Relaxed point defects in Ge2Si13 (P21/m)

Each is one defect in a periodic cell, named by the atoms that it adds and removes. Nearby atoms may have rearranged, and its site needn't be the most stable one. Unless it was free, the lattice is the bulk crystal's, which may come from another functional.

One Si vacancy (Ge16Si103, charge -2), loosely relaxed in r2SCAN:
119
Lattice="6.6674 -7.734 0.011 6.6674 7.734 0.011 -2.1834 0 24.1957" pbc="T T T"
Ge 6.079 -4.965 0.041
Ge 5.807 -0.972 0.019
Ge 5.806 2.906 0.019
Ge 6.079 6.897 0.041
Ge 8.346 -2.888 2.204
Ge 1.67 0.965 2.218
Ge 8.326 0.965 2.207
Ge 8.347 4.818 2.204
Si 5.117 -4.856 2.282
Si 5.072 -0.971 2.326
Si 11.785 -0.947 2.294
Si 5.072 2.902 2.325
Si 2.829 -0.968 2.99
Si 9.529 -0.958 2.956
Si 2.829 2.898 2.989
Si 9.529 2.888 2.956
Si 6.147 -6.768 3.192
Si 6.136 -2.906 3.158
Si 6.124 0.965 3.175
Si 6.137 4.837 3.158
Si 2.812 -0.976 5.369
Si 9.49 -0.963 5.352
Si 2.812 2.908 5.369
Si 9.49 2.894 5.352
Si 6.14 -6.768 5.512
Si 6.141 -2.904 5.489
Si 6.139 0.966 5.499
Si 6.141 4.836 5.489
Si 7.274 -4.832 6.239
Si 3.899 -2.908 6.205
Si 0.606 -0.969 6.228
Si 7.281 -0.969 6.221
Si 3.894 0.966 6.202
Si 10.564 0.966 6.222
Si 7.281 2.901 6.22
Si 3.899 4.839 6.205
Si 7.249 -4.832 8.591
Si 3.889 -2.904 8.568
Si 0.581 -0.969 8.58
Si 7.252 -0.967 8.578
Si 3.888 0.966 8.563
Si 10.55 0.967 8.585
Si 7.252 2.9 8.577
Si 3.889 4.837 8.568
Si 5.015 -0.967 9.341
Si 5.014 2.899 9.341
Si 5.011 -4.835 9.354
Si 1.675 -2.903 9.382
Si 8.343 -2.898 9.393
Si 1.675 0.966 9.38
Si 8.336 0.966 9.397
Si 5.011 6.768 9.354
Si 4.995 -4.834 11.718
Si 1.656 -2.903 11.735
Si 8.323 -2.898 11.746
Si 5 -0.965 11.704
Si 1.656 0.966 11.731
Si 4.999 2.899 11.704
Si 4.996 6.767 11.718
Si 8.313 0.966 11.754
Si 6.097 -6.767 12.525
Si 6.095 -2.896 12.522
Si 2.78 -0.968 12.496
Si 9.439 -0.964 12.525
Si 6.084 0.967 12.541
Si 2.78 2.901 12.496
Si 9.439 2.897 12.525
Si 6.095 4.829 12.522
Si 2.765 -0.971 14.846
Si 2.764 2.905 14.845
Si 6.087 -6.768 14.886
Si 6.08 -2.893 14.883
Si 9.421 -0.961 14.88
Si 6.057 0.967 14.915
Si 9.42 2.894 14.88
Si 6.08 4.827 14.883
Si 7.218 -4.822 15.633
Si 0.551 -0.978 15.622
Si 3.851 -2.905 15.665
Si 7.199 -0.962 15.68
Si 3.813 0.967 15.693
Si 10.526 0.967 15.688
Si 7.199 2.896 15.68
Si 3.851 4.838 15.665
Si 7.218 -4.82 17.978
Si 3.836 -2.906 18.022
Si 0.551 -0.982 17.968
Si 7.192 -0.959 18.046
Si 10.537 0.966 18.047
Si 7.191 2.892 18.045
Si 3.836 4.84 18.022
Si 3.731 0.966 18.064
Si 5.015 -4.818 18.748
Si 4.934 -0.944 18.743
Si 4.933 2.877 18.742
Si 5.015 6.751 18.748
Si 1.628 -2.911 18.865
Si 8.296 -2.891 18.876
Si 1.483 0.966 18.927
Si 8.309 0.967 18.864
Si 5.394 -4.959 21.06
Si 4.866 -0.912 21.069
Si 4.865 2.846 21.068
Si 5.395 6.892 21.06
Si 8.356 0.966 21.243
Si 1.717 -2.987 21.257
Si 8.384 -2.812 21.268
Si 0.591 0.966 21.277
Ge 3.032 -4.914 21.941
Si 6.068 -2.808 21.867
Si 6.042 0.967 21.896
Si 6.068 4.741 21.867
Ge 9.701 -0.887 21.952
Ge 2.504 -0.804 21.975
Ge 2.504 2.738 21.974
Ge -1.031 0.966 23.988
Ge 5.202 -2.881 24.128
Ge 5.161 0.967 24.148
Ge 5.203 4.813 24.128

One Si vacancy (Ge16Si103, charge -4), loosely relaxed in r2SCAN:
119
Lattice="6.6674 -7.734 0.011 6.6674 7.734 0.011 -2.1834 0 24.1957" pbc="T T T"
Ge 7.406 -2.856 0.01
Ge 7.403 4.788 0.01
Ge 5.928 -4.828 0.079
Ge 7.471 0.97 0.122
Ge 5.929 6.763 0.079
Ge 5.892 -0.903 0.239
Ge 5.884 2.84 0.238
Si 5.092 -4.828 2.338
Ge 8.359 -2.891 2.273
Si 11.76 -0.975 2.349
Ge 1.712 0.965 2.256
Ge 8.358 4.822 2.273
Ge 8.107 0.966 2.579
Si 5.202 -0.77 2.652
Si 5.203 2.699 2.651
Si 2.893 -0.985 2.998
Si 9.52 -0.925 2.993
Si 2.894 2.915 2.997
Si 9.52 2.857 2.994
Si 6.149 -6.768 3.174
Si 6.122 -2.883 3.187
Si 6.121 4.813 3.187
Si 6.1 0.963 4.483
Si 9.477 -0.986 5.369
Si 2.813 -0.946 5.368
Si 2.813 2.875 5.368
Si 9.476 2.915 5.369
Si 6.146 -6.77 5.501
Si 6.169 -2.889 5.502
Si 6.168 4.816 5.502
Si 7.194 -0.815 6.015
Si 4.071 0.964 6
Si 7.192 2.742 6.015
Si 7.28 -4.831 6.222
Si 3.912 -2.892 6.179
Si 0.613 -0.976 6.211
Si 10.564 0.965 6.184
Si 3.912 4.821 6.178
Si 7.252 -0.934 8.407
Si 3.946 0.963 8.399
Si 7.252 2.863 8.407
Si 3.911 -2.893 8.537
Si 3.911 4.824 8.537
Si 7.271 -4.837 8.563
Si 0.605 -0.97 8.552
Si 10.57 0.965 8.55
Si 5.03 -4.834 9.318
Si 8.347 -2.863 9.304
Si 5.048 -0.948 9.27
Si 1.741 0.964 9.3
Si 8.339 0.965 9.311
Si 5.046 2.876 9.268
Si 8.347 4.79 9.305
Si 5.032 6.764 9.319
Si 5.032 -0.962 11.648
Si 5.03 2.892 11.645
Si 5.021 -4.84 11.677
Si 1.675 -2.911 11.66
Si 8.344 -2.891 11.671
Si 1.698 0.965 11.665
Si 8.337 0.964 11.672
Si 5.021 6.77 11.678
Si 2.804 -0.975 12.438
Si 2.803 2.906 12.437
Si 6.142 -6.769 12.483
Si 6.127 -2.899 12.479
Si 9.462 -0.964 12.463
Si 6.124 0.966 12.494
Si 9.461 2.894 12.461
Si 6.126 4.829 12.479
Si 6.126 -6.769 14.848
Si 6.121 -2.895 14.845
Si 2.798 -0.967 14.799
Si 9.454 -0.971 14.826
Si 2.798 2.897 14.799
Si 9.453 2.903 14.824
Si 6.121 4.826 14.844
Si 6.121 0.966 14.866
Si 7.254 -4.831 15.628
Si 3.887 -2.896 15.622
Si 0.586 -0.973 15.617
Si 3.889 0.965 15.625
Si 10.548 0.967 15.637
Si 3.887 4.826 15.622
Si 7.246 -0.969 15.653
Si 7.246 2.9 15.652
Si 7.243 -4.832 18.005
Si 3.863 -2.898 17.98
Si 0.577 -0.968 17.994
Si 7.24 -0.969 18.025
Si 3.865 0.967 17.981
Si 10.525 0.967 17.993
Si 7.241 2.902 18.025
Si 3.863 4.832 17.981
Si 5.001 -4.831 18.716
Si 4.998 -0.965 18.744
Si 4.999 2.899 18.745
Si 5.002 6.766 18.716
Si 1.654 0.967 18.85
Si 1.662 -2.894 18.868
Si 8.329 -2.906 18.878
Si 8.324 0.967 18.873
Si 5.018 -4.823 21.044
Si 5.019 6.758 21.043
Si 4.996 -0.949 21.088
Si 4.996 2.884 21.087
Si 1.644 0.967 21.24
Si 1.64 -2.875 21.262
Si 8.307 -2.922 21.272
Si 8.286 0.968 21.264
Si 6.054 -2.888 21.922
Si -0.604 0.967 21.881
Si 6.053 4.822 21.922
Ge 2.809 -4.83 22.003
Ge 9.477 -0.968 22.014
Si 6.047 0.968 21.985
Ge 2.805 -0.942 22.098
Ge 2.803 2.878 22.094
Ge 5.266 -6.767 24.176

One Si vacancy (Ge16Si103, charge +1, atomic moments summing to 0.4 μB), loosely relaxed in r2SCAN:
119
Lattice="6.6674 -7.734 0.011 6.6674 7.734 0.011 -2.1834 0 24.1957" pbc="T T T"
Ge 5.908 -4.834 0.059
Ge 5.909 -0.968 0.068
Ge 5.909 2.903 0.068
Ge 5.908 6.769 0.058
Ge 1.671 0.967 2.234
Si 5.08 -4.838 2.327
Ge 8.336 -2.901 2.255
Si 5.08 -0.973 2.34
Si 11.748 -0.963 2.337
Ge 8.325 0.966 2.254
Si 5.08 2.907 2.34
Ge 8.337 4.835 2.254
Si 2.842 -0.956 2.998
Si 9.503 -0.962 2.996
Si 2.843 2.89 2.997
Si 9.502 2.896 2.996
Si 6.128 -6.767 3.187
Si 6.127 -2.907 3.191
Si 6.096 0.967 3.204
Si 6.128 4.84 3.191
Si 2.824 -0.979 5.414
Si 9.493 -0.957 5.374
Si 2.823 2.917 5.413
Si 9.495 2.894 5.374
Si 6.154 -6.766 5.51
Si 6.147 -2.901 5.512
Si 6.146 4.837 5.512
Si 6.16 0.969 5.553
Si 7.281 -4.831 6.24
Si 3.909 -2.922 6.216
Si 0.614 -0.967 6.229
Si 7.29 -0.972 6.232
Si 3.913 0.97 6.236
Si 10.576 0.968 6.222
Si 7.291 2.908 6.231
Si 3.909 4.859 6.216
Si 7.352 -4.841 8.581
Si 3.905 -2.956 8.563
Si 0.686 -0.957 8.57
Si 7.208 -0.928 8.573
Si 10.578 0.967 8.576
Si 7.209 2.862 8.572
Si 3.905 4.889 8.563
Si 5.07 -4.872 9.349
Si 4.923 -0.969 9.304
Si 1.876 0.969 9.318
Si 4.922 2.899 9.301
Si 5.07 6.805 9.348
Si 8.333 -2.851 9.382
Si 8.337 0.967 9.385
Si 8.332 4.786 9.382
Si 5.036 -4.835 11.697
Si 1.682 -2.913 11.714
Si 8.349 -2.887 11.725
Si 4.995 -0.952 11.682
Si 1.739 0.967 11.689
Si 8.344 0.967 11.729
Si 4.993 2.885 11.68
Si 5.035 6.769 11.696
Si 6.15 -6.767 12.473
Si 6.122 -2.893 12.49
Si 2.793 -0.974 12.495
Si 9.472 -0.959 12.493
Si 6.11 0.967 12.49
Si 2.793 2.909 12.495
Si 9.472 2.893 12.493
Si 6.122 4.826 12.488
Si 2.79 -0.972 14.844
Si 9.464 -0.966 14.842
Si 2.79 2.906 14.844
Si 9.464 2.899 14.842
Si 6.139 -6.767 14.851
Si 6.116 -2.895 14.864
Si 6.116 0.966 14.86
Si 6.115 4.827 14.862
Si 7.244 -4.833 15.642
Si 3.887 -2.901 15.633
Si 0.577 -0.969 15.63
Si 7.245 -0.965 15.637
Si 3.884 0.967 15.626
Si 10.563 0.967 15.628
Si 7.245 2.898 15.636
Si 3.887 4.835 15.633
Si 7.244 -4.832 18.007
Si 3.875 -2.899 17.987
Si 0.576 -0.969 17.995
Si 7.247 -0.967 18.002
Si 3.875 0.967 17.983
Si 10.546 0.967 17.987
Si 7.247 2.901 18.001
Si 3.875 4.833 17.987
Si 5.006 -4.834 18.71
Si 5.008 -0.965 18.712
Si 5.008 2.899 18.713
Si 5.006 6.768 18.71
Si 1.665 -2.9 18.831
Si 8.333 -2.9 18.842
Si 1.666 0.966 18.826
Si 8.333 0.967 18.835
Si 5.025 -4.832 21.036
Si 5.024 -0.964 21.043
Si 5.024 2.901 21.043
Si 5.025 6.768 21.036
Si 1.649 -2.897 21.222
Si 8.316 -2.902 21.233
Si 1.648 0.967 21.221
Si 8.318 0.968 21.228
Si 6.074 -2.9 21.894
Si -0.594 0.968 21.877
Si 6.077 0.969 21.894
Si 6.075 4.837 21.893
Ge 2.815 -4.832 21.978
Ge 2.813 -0.965 21.984
Ge 9.481 -0.966 21.988
Ge 2.813 2.901 21.985
Ge 5.245 -6.766 24.16
Ge 5.246 -2.907 24.166
Ge 5.238 0.967 24.169
Ge 5.246 4.842 24.166

One Si vacancy (Ge16Si103, charge -1, atomic moments summing to 0.5 μB), loosely relaxed in r2SCAN:
119
Lattice="6.6674 -7.734 0.011 6.6674 7.734 0.011 -2.1834 0 24.1957" pbc="T T T"
Ge 5.812 -0.962 0.038
Ge 5.812 2.896 0.039
Ge 6.067 6.904 0.05
Ge 6.066 -4.973 0.051
Ge 8.336 -2.886 2.216
Ge 1.66 0.966 2.222
Ge 8.322 0.966 2.216
Ge 8.337 4.818 2.217
Si 5.106 -4.857 2.291
Si 5.065 -0.97 2.338
Si 11.775 -0.944 2.302
Si 5.065 2.902 2.338
Si 2.819 -0.966 2.989
Si 9.52 -0.957 2.963
Si 2.819 2.899 2.989
Si 9.52 2.888 2.964
Si 6.137 -6.767 3.198
Si 6.126 -2.908 3.166
Si 6.12 0.966 3.181
Si 6.126 4.84 3.165
Si 2.807 -0.977 5.373
Si 9.485 -0.963 5.359
Si 2.807 2.909 5.373
Si 9.485 2.894 5.359
Si 6.136 -6.768 5.518
Si 6.136 -2.904 5.496
Si 6.136 0.966 5.506
Si 6.136 4.837 5.496
Si 7.27 -4.833 6.241
Si 3.895 -2.907 6.207
Si 0.602 -0.968 6.23
Si 7.276 -0.969 6.223
Si 3.889 0.966 6.2
Si 10.56 0.966 6.223
Si 7.276 2.902 6.223
Si 3.895 4.839 6.207
Si 7.25 -4.832 8.594
Si 3.889 -2.903 8.57
Si 0.583 -0.969 8.583
Si 7.253 -0.967 8.581
Si 3.886 0.966 8.565
Si 10.55 0.966 8.585
Si 7.252 2.9 8.58
Si 3.889 4.836 8.57
Si 5.015 -0.966 9.338
Si 5.015 2.899 9.338
Si 5.011 -4.835 9.351
Si 1.676 -2.903 9.382
Si 8.344 -2.898 9.393
Si 1.676 0.966 9.38
Si 8.337 0.967 9.397
Si 5.011 6.768 9.351
Si 4.998 -4.834 11.715
Si 1.661 -2.903 11.736
Si 8.328 -2.898 11.747
Si 5.003 -0.965 11.703
Si 1.663 0.966 11.736
Si 5.003 2.898 11.703
Si 4.999 6.767 11.715
Si 8.318 0.966 11.754
Si 6.101 -6.767 12.519
Si 6.098 -2.897 12.517
Si 2.787 -0.969 12.497
Si 9.443 -0.965 12.522
Si 6.089 0.967 12.535
Si 2.786 2.902 12.497
Si 9.443 2.898 12.521
Si 6.098 4.83 12.517
Si 2.773 -0.975 14.85
Si 2.772 2.908 14.849
Si 6.095 -6.768 14.878
Si 6.088 -2.895 14.878
Si 9.426 -0.961 14.876
Si 6.065 0.966 14.91
Si 9.426 2.894 14.876
Si 6.088 4.827 14.877
Si 7.224 -4.824 15.626
Si 0.557 -0.978 15.614
Si 3.863 -2.911 15.662
Si 7.205 -0.963 15.671
Si 3.824 0.967 15.685
Si 10.533 0.966 15.673
Si 7.205 2.896 15.671
Si 3.863 4.843 15.662
Si 7.224 -4.821 17.969
Si 3.842 -2.912 18.024
Si 0.557 -0.982 17.958
Si 7.196 -0.959 18.035
Si 10.532 0.966 18.028
Si 7.196 2.891 18.035
Si 3.842 4.844 18.023
Si 3.742 0.966 18.058
Si 5.022 -4.835 18.738
Si 4.941 -0.95 18.733
Si 4.94 2.882 18.733
Si 5.022 6.766 18.738
Si 1.63 -2.912 18.853
Si 8.297 -2.891 18.864
Si 1.496 0.965 18.91
Si 8.309 0.966 18.855
Si 5.361 -4.96 21.056
Si 4.873 -0.91 21.058
Si 4.872 2.843 21.058
Si 5.363 6.895 21.055
Si 1.693 -2.979 21.239
Si 8.351 0.967 21.232
Si 8.362 -2.821 21.25
Si 0.623 0.966 21.256
Si 6.061 -2.823 21.881
Si 6.045 0.967 21.902
Si 6.059 4.758 21.88
Ge 3.009 -4.907 21.956
Ge 9.678 -0.893 21.967
Ge 2.529 -0.82 21.989
Ge 2.528 2.753 21.99
Ge -1.022 0.967 23.983
Ge 5.198 -2.882 24.137
Ge 5.201 4.814 24.138
Ge 5.174 0.967 24.154

One Si vacancy (Ge16Si103, charge -3, atomic moments summing to 0.3 μB), relaxed in r2SCAN:
119
Lattice="6.6674 -7.734 0.011 6.6674 7.734 0.011 -2.1834 0 24.1957" pbc="T T T"
Ge 7.408 -2.864 0.014
Ge 7.407 4.797 0.014
Ge 5.931 -4.832 0.078
Ge 7.496 0.967 0.131
Ge 5.932 6.765 0.078
Ge 5.911 -0.895 0.253
Ge 5.908 2.829 0.252
Ge 1.719 0.966 2.25
Si 5.1 -4.831 2.332
Ge 8.369 -2.892 2.27
Si 11.767 -0.971 2.344
Ge 8.368 4.823 2.27
Ge 8.132 0.966 2.573
Si 5.205 -0.794 2.661
Si 5.206 2.725 2.66
Si 2.893 -0.982 2.997
Si 9.531 -0.931 2.988
Si 2.894 2.913 2.997
Si 9.531 2.862 2.989
Si 6.158 -6.768 3.171
Si 6.135 -2.899 3.191
Si 6.134 4.829 3.191
Si 6.087 0.964 4.457
Si 9.481 -0.985 5.362
Si 2.808 -0.949 5.369
Si 2.809 2.879 5.368
Si 9.481 2.915 5.362
Si 6.145 -6.769 5.498
Si 6.167 -2.896 5.503
Si 6.167 4.824 5.503
Si 7.194 -0.82 5.985
Si 4.062 0.965 5.987
Si 7.193 2.748 5.985
Si 7.278 -4.834 6.224
Si 3.911 -2.892 6.179
Si 0.61 -0.971 6.214
Si 10.563 0.965 6.182
Si 3.911 4.823 6.178
Si 7.243 -0.926 8.394
Si 3.951 0.964 8.396
Si 7.242 2.855 8.394
Si 3.906 -2.896 8.534
Si 10.568 0.965 8.545
Si 3.907 4.826 8.534
Si 7.268 -4.839 8.564
Si 0.601 -0.966 8.553
Si 5.028 -4.835 9.318
Si 8.339 -2.86 9.293
Si 5.044 -0.95 9.267
Si 1.743 0.965 9.295
Si 8.336 0.965 9.304
Si 5.043 2.879 9.267
Si 8.339 4.788 9.292
Si 5.028 6.765 9.318
Si 5.029 -0.961 11.645
Si 5.029 2.891 11.645
Si 5.02 -4.837 11.68
Si 1.672 -2.916 11.652
Si 8.34 -2.887 11.663
Si 1.7 0.965 11.659
Si 8.335 0.965 11.67
Si 5.02 6.767 11.68
Si 2.801 -0.977 12.434
Si 2.801 2.908 12.433
Si 6.14 -6.769 12.477
Si 6.124 -2.895 12.478
Si 9.457 -0.964 12.465
Si 6.122 0.965 12.492
Si 9.457 2.894 12.464
Si 6.124 4.825 12.478
Si 6.123 -6.769 14.847
Si 6.119 -2.898 14.849
Si 2.793 -0.97 14.797
Si 9.449 -0.969 14.828
Si 2.793 2.901 14.797
Si 9.449 2.901 14.827
Si 6.118 4.828 14.848
Si 6.119 0.966 14.865
Si 7.25 -4.833 15.633
Si 3.883 -2.897 15.624
Si 0.582 -0.971 15.621
Si 3.883 0.965 15.621
Si 10.548 0.966 15.636
Si 3.882 4.829 15.624
Si 7.24 -0.97 15.658
Si 7.24 2.901 15.658
Si 7.244 -4.835 18.007
Si 3.862 -2.894 17.985
Si 0.577 -0.966 17.995
Si 7.236 -0.972 18.032
Si 3.863 0.967 17.982
Si 10.527 0.966 17.996
Si 7.236 2.905 18.032
Si 3.862 4.827 17.986
Si 5 -4.83 18.717
Si 5.001 6.763 18.717
Si 4.992 -0.961 18.754
Si 4.992 2.895 18.755
Si 1.661 -2.891 18.871
Si 8.328 -2.909 18.882
Si 1.659 0.966 18.855
Si 8.322 0.967 18.871
Si 5.017 -4.824 21.045
Si 5.017 6.758 21.045
Si 4.994 -0.948 21.1
Si 4.993 2.882 21.099
Si 1.641 -2.879 21.271
Si 8.309 -2.92 21.281
Si 1.647 0.967 21.251
Si 8.292 0.967 21.263
Si 6.053 -2.887 21.927
Si -0.604 0.967 21.881
Si 6.052 4.821 21.927
Ge 2.811 -4.833 22.005
Ge 9.479 -0.966 22.017
Si 6.057 0.967 21.988
Ge 2.8 -0.947 22.114
Ge 2.799 2.881 22.113
Ge 5.271 -6.767 24.175

One interstitial Ge atom (Ge17Si104, charge -2), relaxed in r2SCAN:
121
Lattice="6.6674 -7.734 0.011 6.6674 7.734 0.011 -2.1834 0 24.1957" pbc="T T T"
Ge 5.879 -4.844 0.063
Ge 9.977 -1.969 0.083
Ge 5.852 -0.881 0.062
Ge 5.876 2.915 0.052
Ge 6.046 6.788 0.052
Ge 8.378 -2.932 2.208
Ge 1.674 0.958 2.243
Ge 8.344 4.811 2.244
Si 5.074 -4.851 2.341
Si 11.719 -1 2.273
Ge 8.325 0.957 2.251
Si 5.06 2.904 2.319
Si 5.069 -0.957 2.351
Si 2.831 -0.98 2.997
Si 9.499 -0.977 2.983
Si 2.84 2.88 3.023
Si 9.505 2.877 3.022
Si 6.115 -6.804 3.173
Si 6.136 -2.908 3.166
Si 6.113 0.978 3.198
Si 6.118 4.828 3.164
Si 2.815 -0.995 5.379
Si 9.474 -0.977 5.395
Si 2.819 2.867 5.393
Si 9.488 2.877 5.4
Si 6.142 -6.792 5.498
Si 6.152 -2.919 5.492
Si 6.144 0.945 5.513
Si 6.14 4.811 5.49
Si 7.275 -4.858 6.235
Si 3.916 -2.924 6.211
Si 0.607 -0.993 6.225
Si 7.274 -0.99 6.247
Si 3.908 0.935 6.225
Si 10.575 0.945 6.234
Si 7.279 2.879 6.239
Si 3.9 4.816 6.209
Si 7.263 -4.854 8.585
Si 3.914 -2.923 8.569
Si 0.594 -0.985 8.58
Si 7.255 -0.994 8.59
Si 3.907 0.945 8.579
Si 10.58 0.948 8.582
Si 7.265 2.883 8.59
Si 3.905 4.817 8.563
Si 5.029 2.884 9.348
Si 5.028 6.745 9.347
Si 5.036 -4.856 9.352
Si 1.699 -2.918 9.37
Si 8.364 -2.922 9.379
Si 5.029 -0.988 9.359
Si 1.693 0.949 9.374
Si 8.363 0.94 9.374
Si 5.028 -4.842 11.713
Si 1.686 -2.913 11.713
Si 8.353 -2.916 11.727
Si 5.022 -0.98 11.716
Si 1.683 0.949 11.718
Si 8.352 0.955 11.723
Si 5.026 2.885 11.707
Si 5.025 6.748 11.702
Si 6.127 -6.786 12.506
Si 6.131 -2.909 12.518
Si 2.802 -0.983 12.489
Si 9.469 -0.98 12.496
Si 6.131 0.954 12.509
Si 2.804 2.884 12.488
Si 9.471 2.889 12.498
Si 6.135 4.818 12.503
Si 2.792 -0.976 14.831
Si 9.46 -0.974 14.847
Si 2.794 2.897 14.839
Si 9.463 2.891 14.843
Si 6.122 -6.772 14.865
Si 6.128 -2.904 14.869
Si 6.128 0.956 14.868
Si 6.128 4.826 14.861
Si 7.245 -4.839 15.645
Si 3.895 -2.907 15.622
Si 0.579 -0.972 15.634
Si 3.892 0.956 15.624
Si 10.559 0.959 15.637
Si 7.252 2.892 15.644
Si 3.898 4.831 15.628
Si 7.253 -0.976 15.656
Si 7.251 -4.828 17.993
Si 3.88 -2.895 17.977
Si 0.575 -0.963 17.991
Si 7.256 -0.967 18.011
Si 3.875 0.97 17.973
Si 10.544 0.965 17.986
Si 7.251 2.907 18.003
Si 3.876 4.836 17.972
Si 5.011 -4.833 18.706
Si 5.014 -0.962 18.721
Si 5.011 2.903 18.704
Si 5.008 6.766 18.715
Si 1.674 -2.891 18.829
Si 8.345 -2.904 18.847
Si 1.666 0.974 18.81
Si 8.339 0.974 18.841
Si 5.027 -4.821 21.027
Si 5.027 -0.973 21.046
Si 5.041 2.875 21.018
Si 5.027 6.76 21.035
Si 1.654 -2.899 21.21
Si 1.649 0.984 21.182
Si 8.317 0.969 21.222
Si 8.315 -2.892 21.265
Si -0.585 0.973 21.848
Si 6.079 -2.895 21.927
Si 6.087 0.949 21.902
Si 6.084 4.812 21.86
Ge 2.814 -4.833 21.973
Ge 9.47 -0.951 22.028
Ge 2.802 -0.948 21.966
Ge 2.826 2.901 21.964
Ge 5.313 -6.708 24.148
Ge 5.117 -2.843 24.144
Ge 5.287 4.798 24.147
Ge 5.261 1 24.166

One interstitial Ge atom (Ge17Si104, charge -1, atomic moments summing to 0.3 μB), relaxed in r2SCAN:
121
Lattice="6.6674 -7.734 0.011 6.6674 7.734 0.011 -2.1834 0 24.1957" pbc="T T T"
Ge 5.881 -4.847 0.063
Ge 9.972 -1.966 0.084
Ge 5.855 -0.891 0.059
Ge 5.88 2.907 0.053
Ge 6.028 6.777 0.054
Ge 8.362 -2.94 2.221
Ge 1.673 0.959 2.243
Ge 8.32 0.959 2.246
Ge 8.346 4.81 2.243
Si 5.072 -4.846 2.336
Si 5.068 -0.954 2.342
Si 11.737 -0.987 2.29
Si 5.062 2.907 2.314
Si 2.831 -0.979 2.993
Si 9.498 -0.974 2.965
Si 2.842 2.879 3.019
Si 9.503 2.877 3.017
Si 6.119 -6.786 3.179
Si 6.124 -2.903 3.168
Si 6.108 0.98 3.194
Si 6.123 4.828 3.167
Si 2.817 -0.992 5.377
Si 9.482 -0.987 5.378
Si 2.82 2.867 5.391
Si 9.487 2.875 5.396
Si 6.143 -6.789 5.503
Si 6.15 -2.918 5.495
Si 6.144 0.948 5.512
Si 6.141 4.814 5.494
Si 7.277 -4.856 6.235
Si 3.912 -2.924 6.21
Si 0.609 -0.99 6.225
Si 7.28 -0.987 6.237
Si 3.907 0.938 6.225
Si 10.572 0.94 6.227
Si 7.278 2.882 6.238
Si 3.902 4.813 6.209
Si 7.264 -4.852 8.586
Si 3.91 -2.92 8.569
Si 0.598 -0.986 8.578
Si 7.263 -0.988 8.586
Si 3.908 0.943 8.579
Si 10.577 0.947 8.581
Si 7.265 2.884 8.588
Si 3.906 4.816 8.566
Si 5.033 -4.853 9.347
Si 5.03 2.882 9.346
Si 5.031 6.747 9.345
Si 1.696 -2.918 9.372
Si 8.363 -2.919 9.38
Si 5.033 -0.988 9.353
Si 1.693 0.949 9.373
Si 8.362 0.946 9.378
Si 5.028 -4.844 11.708
Si 1.686 -2.914 11.718
Si 8.353 -2.914 11.729
Si 5.026 -0.982 11.71
Si 1.684 0.953 11.721
Si 8.353 0.953 11.727
Si 5.027 2.888 11.706
Si 5.026 6.753 11.703
Si 6.127 -6.781 12.509
Si 6.13 -2.911 12.514
Si 2.803 -0.981 12.486
Si 9.47 -0.98 12.497
Si 6.13 0.954 12.508
Si 2.804 2.887 12.487
Si 9.472 2.887 12.496
Si 6.131 4.822 12.506
Si 2.794 -0.973 14.831
Si 9.462 -0.975 14.846
Si 2.795 2.895 14.837
Si 9.464 2.892 14.843
Si 6.124 -6.773 14.869
Si 6.127 -2.904 14.871
Si 6.127 0.96 14.869
Si 6.126 4.827 14.865
Si 7.247 -4.837 15.645
Si 3.891 -2.905 15.626
Si 0.581 -0.973 15.633
Si 3.892 0.959 15.626
Si 10.558 0.959 15.638
Si 7.251 2.896 15.642
Si 3.894 4.829 15.63
Si 7.251 -0.973 15.651
Si 7.252 -4.825 17.998
Si 3.879 -2.898 17.979
Si 0.58 -0.964 17.992
Si 7.253 -0.965 18.009
Si 3.878 0.967 17.976
Si 10.544 0.965 17.989
Si 7.251 2.905 18
Si 3.876 4.834 17.979
Si 5.012 -4.835 18.705
Si 5.012 -0.966 18.719
Si 5.012 2.9 18.705
Si 5.01 6.766 18.714
Si 1.672 -2.895 18.83
Si 1.668 0.975 18.813
Si 8.338 0.974 18.84
Si 8.34 -2.896 18.852
Si 5.027 -4.835 21.027
Si 5.026 -0.974 21.047
Si 5.042 2.874 21.023
Si 5.035 6.755 21.038
Si 1.653 -2.9 21.214
Si 1.65 0.983 21.188
Si 8.316 0.969 21.221
Si 8.318 -2.898 21.263
Si 6.073 -2.903 21.918
Si 6.086 0.947 21.905
Si -0.583 0.967 21.858
Si 6.083 4.809 21.873
Ge 2.815 -4.834 21.972
Ge 2.801 -0.949 21.967
Ge 9.478 -0.949 22.014
Ge 2.828 2.9 21.966
Ge 5.128 -2.848 24.146
Ge 5.303 -6.72 24.152
Ge 5.257 0.993 24.163
Ge 5.28 4.796 24.152
